Relaxed structures from a DFT study of a regular Si-Si bond near the interface of SiO2 on Si(001) under 1.5% biaxial compression

They can include metastable forms and reference structures, such as a clean host or a free molecule. Learned potentials proposed many of the starting structures, and made any amorphous part.

A periodic cell (H6O69Si133), relaxed in r2SCAN:
208
Lattice="10.7253 0 0 0 10.7253 0 0.5164 0.1638 30.357" pbc="T T T"
O 2.784 8.097 0.087
O 8.2 2.704 0.207
Si 4.378 4.046 0.626
Si 1.631 7.021 0.557
Si 3.897 9.212 0.569
Si 1.278 1.345 0.703
Si 7.351 7.282 0.75
Si 7.165 1.553 0.764
Si 9.308 3.765 0.802
Si 9.027 8.972 0.751
Si 2.786 5.343 1.803
Si 2.824 0.085 1.927
Si 5.508 8.125 1.92
Si 8.227 5.474 1.969
Si 0.131 8.116 1.968
Si 5.635 2.754 2.072
Si 8.218 10.711 2.097
Si 0.056 2.635 2.179
Si 4.176 6.683 3.234
Si 4.195 1.394 3.326
Si 1.498 4.071 3.322
Si 1.485 9.47 3.331
Si 6.926 4.134 3.413
Si 9.61 6.724 3.38
Si 6.763 9.454 3.401
Si 9.517 1.283 3.528
Si 2.854 8.066 4.63
Si 2.854 2.74 4.691
Si 5.509 5.432 4.721
Si 8.201 8.092 4.686
Si 5.486 0.077 4.774
Si 8.21 2.734 4.785
Si 0.204 5.395 4.754
Si 0.197 10.724 4.818
Si 1.532 1.399 6.101
Si 6.85 1.406 6.136
Si 4.189 4.071 6.088
Si 9.586 4.054 6.124
Si 1.546 6.76 6.084
Si 6.878 6.769 6.08
Si 4.157 9.404 6.077
Si 9.537 9.394 6.123
Si 8.226 5.42 7.444
Si 8.218 0.051 7.478
Si 0.198 2.717 7.491
Si 5.524 2.752 7.486
Si 2.872 5.42 7.472
Si 0.183 8.071 7.467
Si 5.545 8.108 7.453
Si 2.846 10.764 7.457
Si 4.18 1.39 8.821
Si 1.538 4.064 8.846
Si 6.893 4.098 8.828
Si 9.579 6.731 8.835
Si 4.237 6.755 8.839
Si 1.516 9.425 8.838
Si 9.567 1.386 8.858
Si 6.873 9.445 8.85
Si 5.53 0.094 10.191
Si 2.88 2.73 10.223
Si 8.242 2.782 10.199
Si 0.206 5.403 10.207
Si 5.565 5.412 10.228
Si 2.911 8.115 10.193
Si 8.216 8.06 10.186
Si 0.176 10.748 10.216
Si 6.831 1.495 11.534
Si 1.615 6.718 11.534
Si 1.537 1.368 11.565
Si 4.234 4.069 11.61
Si 9.584 4.104 11.605
Si 6.911 6.731 11.618
Si 9.542 9.388 11.554
Si 4.24 9.467 11.586
Si 8.133 0.08 12.782
Si 0.226 8.006 12.843
Si 0.222 2.738 12.906
Si 5.593 8.124 12.947
Si 2.898 0.073 12.963
Si 2.957 5.431 12.993
Si 8.243 5.407 13.041
Si 5.567 2.804 13.056
Si 9.482 1.393 14.102
Si 1.532 9.365 14.192
Si 1.594 4.036 14.293
Si 9.677 6.726 14.342
Si 6.921 9.5 14.289
Si 4.224 1.405 14.39
Si 4.303 6.823 14.386
Si 6.912 4.128 14.526
Si 8.871 8.681 15.316
Si 10.498 10.398 15.264
Si 8.204 2.524 15.693
Si 10.924 5.251 15.699
Si 2.755 8.039 15.659
Si 5.471 10.692 15.746
Si 2.973 2.823 15.78
Si 5.754 5.723 15.917
O 10.866 0.224 16.772
O 2.114 1.987 16.928
Si 9.92 3.495 16.887
Si 4.12 4.488 17.042
Si 1.695 6.437 17.027
Si 3.916 9.478 17.038
Si 7.048 0.985 17.122
Si 0.579 1.671 17.38
Si 8.298 8.839 17.515
O 2.904 5.465 17.573
O 7.874 10.42 17.723
H 3.009 10.474 17.666
Si 6.721 7.061 17.801
H 9.502 3.911 18.235
O 0.955 7.078 18.328
O 6.558 1.864 18.404
O 4.834 3.862 18.365
O 9.495 8.583 18.604
Si 5.039 8.357 18.734
O 0.441 1.457 18.967
Si 6.094 3.221 19.143
Si 10.367 7.356 19.22
O 7.346 4.249 19.259
O 9.423 6.032 19.253
Si 7.819 5.79 19.494
O 5.685 9.596 19.619
O 4.188 7.464 19.815
Si 10.675 1.15 20.456
O 5.587 2.891 20.622
O 9.06 0.998 20.678
O 10.867 7.811 20.687
O 0.615 10.462 20.918
O 7.648 6.176 21.071
Si 5.405 10.129 21.126
O 4.371 0.636 21.195
O 0.415 2.402 21.335
O 3.03 2.86 21.359
Si 4.253 7.443 21.436
Si 4.48 2.206 21.569
Si 10.71 9.135 21.603
O 6.805 10.643 21.725
O 9.117 9.379 21.831
O 2.77 7.065 21.923
Si 8.389 10.825 21.863
O 1.33 4.765 21.977
O 5.278 6.346 22.022
O 4.749 8.899 21.958
Si 1.607 3.155 22.089
Si 6.783 5.924 22.416
O 6.846 4.364 22.844
Si 2.142 5.879 22.812
O 0.728 8.921 23.016
O 5.027 2.417 23.081
O 8.676 0.794 23.293
O 3.373 5.083 23.497
O 1.562 2.583 23.595
O 7.291 6.806 23.682
Si 6.093 3.353 23.863
O 1.248 6.526 23.986
H 2.065 3.015 24.292
Si 0.497 7.929 24.266
O 9.657 7.619 24.361
Si 8.022 1.084 24.735
O 7.133 2.426 24.66
Si 8.291 7.034 24.936
O 5.322 4.245 24.974
Si 3.892 4.977 25.011
O 7.093 10.548 25.179
O 1.02 8.594 25.624
O 2.765 4.042 25.702
O 8.552 5.631 25.715
O 4.018 6.442 25.653
O 9.228 1.333 25.78
O 7.728 8.108 26.011
H 2.708 10.432 26.042
O 5.251 8.771 26.088
Si 6.751 9.377 26.242
O 0.716 2.642 26.552
Si 1.977 9.341 26.691
Si 4.384 7.568 26.754
Si 9.938 2.172 26.955
Si 2.013 3.473 27.006
Si 8.787 5.105 27.227
O 9.087 3.515 27.261
O 3.02 8.24 27.294
O 5.133 4.144 27.744
O 6.906 10.015 27.728
O 3.049 2.49 27.755
O 1.674 4.739 27.939
O 10.036 5.929 27.888
O 5.215 6.812 27.928
O 1.062 9.933 27.877
O 5.392 1.448 27.994
O 7.449 5.379 28.079
O 10.049 1.191 28.237
Si 4.525 2.76 28.35
Si 5.884 5.424 28.428
Si 6.113 0.223 28.782
Si 0.557 5.487 28.832
Si 10.805 10.656 28.921
O 9.758 9.577 29.524
O 1.295 6.71 29.584
O 5.015 10.044 29.556
H 7.612 7.204 29.67
O 7.131 0.888 29.831
O 4.447 3.003 29.949
O 10.72 4.423 29.895
O 5.702 5.299 30.039
H 2.302 2.481 30.092
O 0.901 0.424 30.218

A periodic cell (H6O69Si133, charge +2), relaxed in r2SCAN:
208
Lattice="10.7253 0 0 0 10.7253 0 0.5164 0.1638 30.357" pbc="T T T"
O 2.768 8.066 0.143
O 8.196 2.659 0.238
Si 4.351 4.027 0.579
Si 1.616 6.98 0.566
Si 3.888 9.181 0.587
Si 1.255 1.281 0.682
Si 7.142 1.511 0.749
Si 7.315 7.238 0.747
Si 8.981 8.946 0.734
Si 9.311 3.729 0.791
Si 2.776 5.309 1.84
Si 2.794 0.047 1.956
Si 8.198 5.431 1.98
Si 0.084 8.081 1.979
Si 5.488 8.079 1.955
Si 5.589 2.716 2.062
Si 8.181 10.667 2.128
Si 0.053 2.588 2.184
Si 4.162 1.36 3.343
Si 1.473 4.029 3.341
Si 4.145 6.649 3.262
Si 1.443 9.428 3.338
Si 6.881 4.09 3.405
Si 9.568 6.687 3.397
Si 6.732 9.409 3.435
Si 9.489 1.255 3.529
Si 2.814 2.692 4.741
Si 2.808 8.026 4.676
Si 8.155 8.036 4.746
Si 5.443 0.038 4.813
Si 8.164 2.695 4.814
Si 0.163 5.351 4.784
Si 5.473 5.387 4.759
Si 0.15 10.675 4.854
Si 1.481 1.348 6.142
Si 4.151 4.03 6.123
Si 1.498 6.713 6.118
Si 6.823 6.712 6.138
Si 4.109 9.366 6.114
Si 6.81 1.364 6.166
Si 9.538 4.013 6.153
Si 9.489 9.35 6.161
Si 5.479 2.705 7.544
Si 2.822 5.372 7.529
Si 8.173 5.353 7.518
Si 0.133 8.019 7.526
Si 5.471 8.056 7.523
Si 2.796 10.711 7.529
Si 8.162 10.73 7.538
Si 0.136 2.667 7.551
Si 4.133 1.349 8.876
Si 9.505 1.335 8.923
Si 1.486 4.015 8.893
Si 6.84 4.027 8.91
Si 4.155 6.71 8.916
Si 9.522 6.678 8.888
Si 1.45 9.376 8.9
Si 6.805 9.4 8.898
Si 8.159 8.024 10.241
Si 2.826 2.684 10.295
Si 8.164 2.682 10.323
Si 10.863 5.334 10.28
Si 5.509 5.368 10.303
Si 2.797 8.052 10.305
Si 10.847 10.709 10.306
Si 5.463 10.761 10.278
Si 1.487 1.334 11.648
Si 9.469 9.349 11.625
Si 6.765 1.375 11.683
Si 4.178 4.021 11.672
Si 9.534 4.02 11.679
Si 1.478 6.658 11.655
Si 6.858 6.707 11.665
Si 4.128 9.436 11.654
Si 10.892 2.662 13.041
Si 10.782 7.955 12.983
Si 5.5 8.094 12.985
Si 8.079 10.669 12.976
Si 2.864 5.36 13.065
Si 8.198 5.365 13.077
Si 2.806 10.759 13.097
Si 5.474 2.729 13.153
Si 9.435 1.29 14.247
Si 1.406 9.29 14.274
Si 1.543 3.985 14.417
Si 4.224 6.779 14.384
Si 6.783 9.374 14.447
Si 4.13 1.377 14.544
Si 6.862 4.098 14.512
Si 9.51 6.687 14.501
Si 10.725 10.581 15.577
Si 8.237 2.634 15.736
Si 2.772 8.063 15.694
Si 10.93 5.317 15.785
Si 5.703 5.681 15.854
Si 8.145 8.063 15.855
Si 5.481 10.732 15.874
Si 3.012 2.91 15.965
O 1.069 0.899 16.247
Si 9.944 3.605 16.991
Si 7.13 1.132 17.148
Si 4.178 4.549 17.08
Si 1.767 6.484 17.085
Si 3.906 9.503 17.103
Si 9.288 9.606 17.137
Si 0.806 1.967 17.446
O 2.324 2.56 17.466
Si 6.814 7.025 17.491
O 2.981 5.533 17.614
O 8.215 10.737 17.644
H 2.98 10.444 17.789
O 4.941 3.962 18.379
H 9.547 3.98 18.354
O 1.107 7.145 18.405
O 6.62 1.935 18.462
O 9.85 8.872 18.48
Si 5.258 8.413 18.625
O 10.98 1.145 18.719
Si 6.211 3.34 19.148
O 7.472 4.363 19.153
O 9.461 6.309 19.16
Si 10.497 7.561 19.198
Si 7.889 5.924 19.375
O 5.862 9.691 19.476
O 4.631 7.385 19.741
Si 10.716 1.211 20.319
O 5.749 3.078 20.65
O 9.136 1.156 20.713
O 10.922 7.97 20.694
O 0.617 2.599 20.807
O 7.622 6.256 20.949
O 0.697 10.615 20.941
O 4.505 0.786 20.997
Si 5.511 10.252 20.97
O 3.17 2.998 21.272
Si 4.434 7.518 21.357
Si 4.603 2.324 21.5
Si 10.784 9.289 21.622
O 6.878 10.748 21.642
O 1.423 4.908 21.725
O 2.914 7.141 21.727
Si 1.669 3.296 21.805
O 4.802 9.039 21.775
O 9.192 9.523 21.839
Si 8.445 0.232 21.865
O 5.39 6.509 22.167
Si 6.902 6.003 22.39
Si 2.225 5.985 22.62
O 6.924 4.448 22.851
O 5.106 2.471 23.035
O 0.798 9.076 23.028
O 8.649 0.906 23.313
O 1.383 2.673 23.266
O 3.376 5.146 23.39
O 7.556 6.872 23.589
Si 6.127 3.439 23.846
O 1.308 6.627 23.776
H 1.847 3.02 24.034
Si 0.636 8.018 24.233
O 9.82 7.723 24.51
O 7.124 2.513 24.709
Si 7.976 1.144 24.754
O 5.297 4.332 24.915
Si 3.844 5.021 24.92
Si 8.419 7.099 24.934
O 7.037 10.603 25.167
O 2.723 4.052 25.589
O 3.915 6.458 25.643
O 1.3 8.617 25.556
O 8.607 5.685 25.724
O 9.172 1.321 25.827
O 7.755 8.159 25.964
O 5.258 8.734 26.024
Si 6.736 9.387 26.192
H 2.791 10.541 26.255
O 0.719 2.599 26.457
Si 4.39 7.555 26.728
Si 2.071 9.367 26.752
Si 9.953 2.169 26.94
Si 2.001 3.464 26.898
Si 8.813 5.122 27.223
O 9.153 3.539 27.268
O 3.105 8.277 27.391
O 3.041 2.499 27.672
O 5.163 4.1 27.716
O 6.862 9.986 27.707
O 1.631 4.698 27.875
O 10.027 5.955 27.938
O 5.247 6.773 27.871
O 1.012 9.836 27.885
O 5.348 1.411 28.016
O 7.468 5.345 28.085
O 10.107 1.205 28.243
Si 4.497 2.745 28.308
Si 5.897 5.391 28.387
Si 6.091 0.187 28.77
Si 0.563 5.449 28.813
Si 10.788 10.621 28.908
O 9.694 9.583 29.525
O 1.335 6.644 29.588
O 5.017 10.012 29.593
H 7.552 7.167 29.673
O 7.124 0.853 29.819
O 4.373 3.007 29.914
O 10.731 4.393 29.903
H 2.27 2.399 30.049
O 5.679 5.277 30.01
O 0.881 0.333 30.241

A periodic cell (H6O69Si133, charge +1, net moment 1 μB), relaxed in r2SCAN:
208
Lattice="10.7253 0 0 0 10.7253 0 0.5164 0.1638 30.357" pbc="T T T"
O 2.768 8.062 0.141
O 8.189 2.658 0.234
Si 4.352 4.025 0.596
Si 1.617 6.977 0.583
Si 3.885 9.178 0.6
Si 1.26 1.286 0.7
Si 7.139 1.511 0.765
Si 9.303 3.726 0.802
Si 7.319 7.243 0.762
Si 8.987 8.949 0.754
Si 2.773 5.304 1.842
Si 2.795 0.045 1.963
Si 8.2 5.431 1.984
Si 0.089 8.078 1.985
Si 5.485 8.08 1.961
Si 5.591 2.717 2.07
Si 8.177 10.669 2.134
Si 0.04 2.583 2.191
Si 1.468 4.024 3.346
Si 4.144 6.646 3.272
Si 4.162 1.361 3.353
Si 6.883 4.091 3.417
Si 9.568 6.686 3.405
Si 1.443 9.428 3.352
Si 6.729 9.409 3.444
Si 9.483 1.25 3.547
Si 2.811 2.693 4.742
Si 2.808 8.025 4.676
Si 8.153 8.037 4.745
Si 5.442 0.037 4.817
Si 8.162 2.695 4.817
Si 0.162 5.348 4.785
Si 5.472 5.384 4.761
Si 0.15 10.676 4.859
Si 4.148 4.03 6.13
Si 1.497 6.713 6.123
Si 6.822 6.712 6.143
Si 4.106 9.365 6.121
Si 1.481 1.35 6.15
Si 6.807 1.365 6.174
Si 9.537 4.012 6.16
Si 9.486 9.348 6.167
Si 5.476 2.705 7.543
Si 2.82 5.374 7.527
Si 8.171 5.354 7.515
Si 0.13 8.019 7.522
Si 5.471 8.056 7.52
Si 2.794 10.712 7.527
Si 8.161 10.73 7.535
Si 0.135 2.669 7.55
Si 4.132 1.348 8.88
Si 9.503 1.335 8.925
Si 1.484 4.017 8.896
Si 6.839 4.028 8.911
Si 4.154 6.711 8.918
Si 9.521 6.678 8.89
Si 1.447 9.376 8.901
Si 6.804 9.401 8.9
Si 8.158 8.025 10.234
Si 2.824 2.684 10.288
Si 8.162 2.684 10.316
Si 10.861 5.335 10.274
Si 5.507 5.368 10.296
Si 2.795 8.054 10.297
Si 10.845 10.71 10.299
Si 5.462 10.763 10.273
Si 1.486 1.334 11.647
Si 9.468 9.35 11.623
Si 6.766 1.374 11.681
Si 4.176 4.021 11.67
Si 9.533 4.02 11.677
Si 1.477 6.66 11.652
Si 6.857 6.708 11.662
Si 4.127 9.437 11.652
Si 10.889 2.664 13.028
Si 10.781 7.957 12.973
Si 5.499 8.094 12.971
Si 8.079 10.67 12.968
Si 5.473 2.728 13.142
Si 2.863 5.362 13.054
Si 8.196 5.365 13.066
Si 2.805 10.759 13.088
Si 9.438 1.288 14.244
Si 1.404 9.289 14.27
Si 1.542 3.986 14.409
Si 4.225 6.78 14.376
Si 6.78 9.373 14.438
Si 4.131 1.377 14.54
Si 6.861 4.098 14.504
Si 9.508 6.687 14.492
Si 10.725 10.581 15.567
Si 8.233 2.633 15.722
Si 2.772 8.062 15.682
Si 10.928 5.318 15.77
Si 5.701 5.679 15.84
Si 8.142 8.063 15.84
Si 5.48 10.729 15.865
Si 3.009 2.91 15.95
O 1.073 0.885 16.258
Si 9.943 3.603 16.976
Si 7.13 1.131 17.134
Si 4.176 4.547 17.064
Si 1.767 6.481 17.069
Si 3.906 9.498 17.098
Si 9.284 9.605 17.12
Si 0.806 1.972 17.435
O 2.324 2.563 17.459
Si 6.811 7.026 17.48
O 2.98 5.531 17.607
O 8.216 10.737 17.64
H 2.982 10.438 17.79
H 9.547 3.978 18.34
O 4.938 3.962 18.369
O 1.107 7.139 18.395
O 6.619 1.931 18.455
O 9.845 8.87 18.469
Si 5.258 8.408 18.616
O 10.983 1.164 18.723
Si 6.208 3.339 19.133
O 7.47 4.361 19.15
O 9.459 6.306 19.158
Si 10.494 7.559 19.18
Si 7.884 5.925 19.36
O 5.863 9.685 19.475
O 4.638 7.383 19.746
Si 10.712 1.216 20.317
O 5.745 3.079 20.638
O 9.133 1.159 20.714
O 10.921 7.969 20.679
O 0.608 2.599 20.83
O 7.618 6.255 20.94
O 0.69 10.616 20.935
O 4.503 0.785 20.992
Si 5.51 10.252 20.963
O 3.167 2.995 21.272
Si 4.441 7.519 21.359
Si 4.603 2.325 21.49
Si 10.778 9.286 21.606
O 6.874 10.752 21.64
O 1.426 4.909 21.731
O 2.921 7.141 21.733
Si 1.671 3.297 21.814
O 4.801 9.043 21.777
O 9.186 9.519 21.827
Si 8.441 0.229 21.861
O 5.398 6.519 22.181
Si 6.91 6.006 22.385
Si 2.227 5.988 22.624
O 6.926 4.451 22.849
O 5.107 2.473 23.026
O 0.79 9.074 23.014
O 8.649 0.892 23.314
O 1.395 2.681 23.281
O 3.374 5.147 23.398
O 7.584 6.868 23.58
Si 6.128 3.438 23.84
O 1.303 6.631 23.774
H 1.861 3.034 24.045
Si 0.642 8.028 24.229
O 9.829 7.741 24.535
O 7.125 2.509 24.699
Si 7.977 1.14 24.754
O 5.298 4.327 24.913
Si 3.846 5.019 24.927
Si 8.427 7.101 24.938
O 7.037 10.602 25.174
O 1.332 8.641 25.532
O 2.725 4.051 25.597
O 3.921 6.457 25.645
O 8.617 5.688 25.727
O 9.176 1.326 25.821
O 7.744 8.156 25.961
O 5.253 8.737 26.035
Si 6.732 9.389 26.204
H 2.808 10.548 26.29
O 0.722 2.599 26.463
Si 4.389 7.551 26.738
Si 2.074 9.37 26.759
Si 9.955 2.168 26.944
Si 2.003 3.465 26.911
Si 8.817 5.123 27.228
O 9.152 3.538 27.261
O 3.097 8.267 27.394
O 3.046 2.499 27.678
O 5.167 4.097 27.718
O 6.862 9.986 27.715
O 1.63 4.699 27.882
O 10.032 5.953 27.942
O 5.246 6.768 27.875
O 0.991 9.827 27.869
O 5.348 1.405 28.018
O 7.468 5.348 28.079
O 10.102 1.199 28.24
Si 4.502 2.742 28.318
Si 5.898 5.386 28.397
Si 6.089 0.185 28.785
Si 0.563 5.446 28.83
Si 10.791 10.62 28.913
O 9.702 9.589 29.541
O 1.334 6.64 29.6
O 5.013 10.006 29.598
H 7.558 7.174 29.687
O 7.121 0.854 29.827
O 4.385 3.005 29.919
O 10.724 4.382 29.904
O 5.683 5.272 30.015
H 2.281 2.424 30.088
O 0.914 0.344 30.216

A periodic cell (H6O69Si133), relaxed in HSE06:
208
Lattice="10.7253 0 0 0 10.7253 0 0.5164 0.1638 30.357" pbc="T T T"
O 2.794 8.086 0.126
O 8.201 2.702 0.239
Si 4.382 4.056 0.636
Si 1.642 7.009 0.586
Si 3.902 9.202 0.607
Si 1.279 1.322 0.716
Si 7.165 1.549 0.782
Si 9.309 3.758 0.833
Si 7.359 7.277 0.787
Si 9.031 8.972 0.776
Si 2.8 5.344 1.833
Si 2.816 0.069 1.954
Si 8.23 5.465 2
Si 0.133 8.107 1.986
Si 5.513 8.117 1.95
Si 5.63 2.75 2.081
Si 8.216 10.707 2.117
Si 0.062 2.619 2.194
Si 4.192 1.388 3.339
Si 1.503 4.061 3.334
Si 4.181 6.679 3.261
Si 6.92 4.125 3.429
Si 9.614 6.718 3.4
Si 1.482 9.457 3.354
Si 6.766 9.451 3.422
Si 9.518 1.276 3.545
Si 2.855 8.059 4.649
Si 2.855 2.733 4.704
Si 5.511 5.425 4.739
Si 8.204 8.087 4.699
Si 5.485 0.075 4.786
Si 8.209 2.728 4.796
Si 0.209 5.386 4.764
Si 0.195 10.716 4.833
Si 1.531 1.394 6.11
Si 6.85 1.401 6.145
Si 9.587 4.048 6.13
Si 4.189 4.065 6.1
Si 1.548 6.75 6.096
Si 6.881 6.765 6.09
Si 4.158 9.401 6.087
Si 9.536 9.388 6.135
Si 8.229 5.416 7.447
Si 8.216 0.046 7.484
Si 0.197 2.712 7.495
Si 5.524 2.747 7.492
Si 2.873 5.413 7.481
Si 0.184 8.064 7.472
Si 5.546 8.105 7.458
Si 2.845 10.759 7.463
Si 4.178 1.386 8.822
Si 1.536 4.058 8.848
Si 6.894 4.095 8.828
Si 9.579 6.726 8.836
Si 4.239 6.751 8.84
Si 1.515 9.42 8.838
Si 9.565 1.381 8.86
Si 6.872 9.441 8.854
Si 5.528 0.092 10.19
Si 2.879 2.725 10.221
Si 8.24 2.779 10.196
Si 0.206 5.4 10.204
Si 5.566 5.407 10.224
Si 2.911 8.112 10.19
Si 8.216 8.056 10.183
Si 0.174 10.743 10.212
Si 6.826 1.496 11.528
Si 1.616 6.713 11.527
Si 9.54 9.385 11.549
Si 1.536 1.362 11.557
Si 4.234 4.065 11.601
Si 9.581 4.102 11.597
Si 6.909 6.728 11.611
Si 4.238 9.465 11.58
Si 8.129 0.078 12.768
Si 0.226 8.004 12.831
Si 0.221 2.735 12.89
Si 5.591 8.121 12.935
Si 2.896 0.069 12.955
Si 5.561 2.801 13.05
Si 2.959 5.428 12.981
Si 8.239 5.403 13.03
Si 9.478 1.393 14.08
Si 1.531 9.36 14.181
Si 1.595 4.03 14.272
Si 9.676 6.725 14.32
Si 6.915 9.5 14.27
Si 4.217 1.401 14.381
Si 4.301 6.821 14.371
Si 6.906 4.128 14.511
Si 10.494 10.399 15.239
Si 8.867 8.682 15.284
Si 2.754 8.033 15.646
Si 8.198 2.52 15.666
Si 10.925 5.249 15.665
Si 5.465 10.683 15.73
Si 2.962 2.819 15.768
Si 5.747 5.723 15.901
O 10.863 0.231 16.742
Si 9.914 3.5 16.849
O 2.102 1.991 16.917
Si 4.112 4.484 17.019
Si 1.689 6.427 17.004
Si 3.916 9.466 17.029
Si 7.045 0.982 17.095
Si 0.564 1.677 17.355
O 2.896 5.458 17.548
Si 8.289 8.835 17.479
H 3.01 10.47 17.641
O 7.863 10.412 17.689
Si 6.717 7.061 17.782
H 9.496 3.935 18.191
O 4.835 3.857 18.332
O 0.938 7.061 18.298
O 6.559 1.869 18.372
O 9.486 8.57 18.559
Si 5.04 8.352 18.731
O 0.394 1.47 18.938
Si 6.093 3.222 19.113
O 7.341 4.25 19.228
O 9.413 6.035 19.25
Si 10.357 7.356 19.191
Si 7.811 5.788 19.478
O 5.674 9.597 19.608
O 4.224 7.446 19.826
Si 10.664 1.169 20.438
O 5.583 2.898 20.591
O 10.862 7.836 20.645
O 9.056 1.024 20.696
O 0.607 10.481 20.888
O 7.625 6.162 21.054
Si 5.401 10.139 21.109
O 4.375 0.65 21.171
O 0.429 2.421 21.299
O 3.036 2.874 21.348
Si 4.267 7.454 21.446
Si 4.483 2.217 21.545
Si 10.706 9.152 21.567
O 6.804 10.643 21.703
O 9.118 9.393 21.808
O 2.783 7.066 21.914
O 4.735 8.924 21.948
Si 8.383 10.833 21.861
O 1.335 4.774 21.969
Si 1.611 3.167 22.07
O 5.298 6.391 22.078
Si 6.802 5.936 22.426
Si 2.14 5.892 22.803
O 6.84 4.377 22.856
O 0.726 8.934 22.975
O 5.033 2.425 23.053
O 8.651 0.777 23.304
O 3.356 5.097 23.505
O 1.555 2.585 23.57
O 7.367 6.803 23.673
Si 6.082 3.356 23.857
O 1.233 6.549 23.958
Si 0.521 7.969 24.247
H 2.032 3.024 24.278
O 9.686 7.687 24.419
Si 8.005 1.087 24.742
O 7.117 2.426 24.651
O 5.296 4.23 24.968
Si 3.876 4.976 25.015
Si 8.324 7.058 24.952
O 7.078 10.561 25.208
O 1.108 8.653 25.564
O 2.745 4.047 25.704
O 8.596 5.663 25.738
O 4.014 6.433 25.665
O 9.214 1.352 25.777
O 7.715 8.119 26.012
O 5.245 8.761 26.098
H 2.755 10.477 26.138
Si 6.738 9.38 26.257
O 0.72 2.623 26.553
Si 2.002 9.356 26.706
Si 4.382 7.558 26.763
Si 9.939 2.171 26.954
Si 2.006 3.468 27.009
Si 8.804 5.115 27.245
O 9.111 3.526 27.266
O 3.023 8.233 27.305
O 6.88 10.01 27.746
O 3.053 2.501 27.759
O 5.153 4.131 27.756
O 1.649 4.72 27.949
O 10.035 5.933 27.937
O 5.214 6.797 27.931
O 1.031 9.894 27.873
O 5.375 1.441 28.036
O 7.453 5.379 28.078
O 10.047 1.174 28.224
Si 4.521 2.764 28.367
Si 5.892 5.417 28.434
Si 6.107 0.219 28.812
Si 0.561 5.476 28.863
Si 10.8 10.644 28.921
O 1.322 6.682 29.614
O 9.755 9.58 29.551
O 5.025 10.042 29.604
H 7.619 7.189 29.71
O 7.134 0.889 29.847
O 10.724 4.421 29.934
O 4.427 3.027 29.96
O 5.71 5.297 30.044
H 2.331 2.458 30.123
O 0.911 0.421 30.202
